Relaxed point defects in YScN2 (R-3m)

Each is one defect in a periodic cell, named by the atoms that it adds and removes. Nearby atoms may have rearranged, and its site needn't be the most stable one. Unless it was free, the lattice is the bulk crystal's, which may come from another functional.

One N vacancy (N63Sc32Y32, charge +2, atomic moments summing to 0.5 μB), loosely relaxed in r2SCAN:
127
Lattice="-6.6521 -3.8406 10.8586 0 7.6812 10.8586 -6.6521 3.8406 -10.8586" pbc="T T T"
Y -6.652 3.842 -10.816
Y -3.325 1.923 -5.423
Y -6.651 7.682 -5.424
N -8.306 2.887 -4.008
N -5.001 2.89 -4.011
N -6.653 5.747 -4.011
Sc -8.328 0.954 -2.698
Sc -4.978 0.955 -2.698
Sc -6.653 3.841 -2.706
Sc -4.99 6.736 -2.698
N -9.978 1.922 -1.431
N -6.652 1.92 -1.431
N -3.328 1.923 -1.432
N -8.316 4.803 -1.431
N -4.99 4.802 -1.431
N -6.653 7.681 -1.432
Y -9.972 0.008 -0.014
Y -6.654 0.005 0.001
Y -3.333 0.009 -0.015
Y -8.314 2.882 0.01
Y -4.993 2.882 0.011
Y -1.673 2.883 -0.014
Y -9.975 5.76 0
Y -6.653 5.759 0.01
Y -3.332 5.76 0.001
Y -4.993 8.634 -0.014
N -8.315 0.955 1.436
N -4.99 0.955 1.436
N -9.983 3.847 1.435
N -6.653 3.842 1.439
N -3.323 3.845 1.436
N -8.32 6.725 1.436
N -4.986 6.725 1.437
N -11.652 0.956 1.469
N -1.653 0.954 1.474
N -6.653 9.617 1.474
Sc -8.288 -0.958 2.718
Sc -5.019 -0.959 2.719
Sc -9.992 1.914 2.718
Sc -6.654 1.927 2.714
Sc -3.316 1.914 2.718
Sc -8.312 4.798 2.715
Sc -4.996 4.798 2.715
Sc -1.679 4.827 2.718
Sc -6.654 7.696 2.719
Sc -3.313 7.657 2.718
N -10.011 -0.004 4.001
N -6.653 -0.004 3.996
N -3.295 -0.005 4.001
N -11.665 2.855 4
N -8.319 2.88 4.006
N -4.986 2.879 4.006
N -1.643 2.856 4.001
N -9.984 5.765 3.995
N -6.653 5.767 4.005
N -3.322 5.765 3.997
N -8.304 8.675 4.002
N -5 8.674 4.001
Y -6.653 -1.923 5.438
Y -3.328 -1.92 5.435
Y -8.301 0.958 5.428
Y -5.005 0.958 5.428
Y -6.653 3.842 5.425
Y -9.975 3.855 5.428
Y -3.332 3.856 5.427
Y -8.326 6.712 5.428
Y -4.98 6.711 5.428
Y -11.577 0.998 5.515
Y -1.726 0.998 5.511
Y -6.65 9.531 5.513
N -9.993 1.914 6.848
N -3.312 1.91 6.849
N -6.655 7.701 6.849
N -8.316 -0.956 6.867
N -4.991 -0.956 6.867
N -6.653 1.922 6.864
N -11.64 4.8 6.867
N -8.317 4.802 6.862
N -4.989 4.802 6.864
N -1.665 4.8 6.866
N -9.977 7.68 6.867
N -3.329 7.682 6.866
Sc -6.652 -0.007 8.144
Sc -8.311 2.885 8.147
Sc -4.995 2.885 8.146
Sc -9.987 5.767 8.144
Sc -6.653 5.755 8.145
Sc -3.319 5.766 8.142
Sc -9.966 -0.006 8.162
Sc -3.339 -0.006 8.16
Sc -1.664 2.894 8.16
N -6.654 -1.918 9.436
N -8.318 0.96 9.427
N -4.988 0.96 9.426
N -9.983 3.84 9.427
N -6.654 3.842 9.423
N -3.324 3.843 9.425
N -11.642 6.721 9.436
N -8.316 6.724 9.426
N -4.989 6.724 9.425
N -1.664 6.723 9.436
Y -4.98 -0.956 10.845
Y -1.661 4.793 10.844
Y -6.653 1.927 10.854
Y -8.313 4.798 10.854
Y -4.995 4.799 10.853
N -6.651 -0.005 12.297
N -8.318 2.88 12.296
N -4.988 2.881 12.298
N -9.985 5.767 12.297
N -6.653 5.763 12.297
N -3.322 5.764 12.297
Sc -6.654 -1.755 13.505
Sc -11.501 6.639 13.506
Sc -1.806 6.64 13.503
Sc -4.975 0.985 13.576
Sc -6.654 3.842 13.585
Sc -3.341 3.818 13.577
N -6.654 1.922 14.856
N -8.315 4.801 14.856
N -4.992 4.8 14.856
Y -8.311 2.884 16.298
Y -4.994 2.884 16.297
N -6.653 3.842 17.728
Sc -6.653 1.934 19.009
Sc -8.305 4.796 19.009
Sc -4.999 4.797 19.009
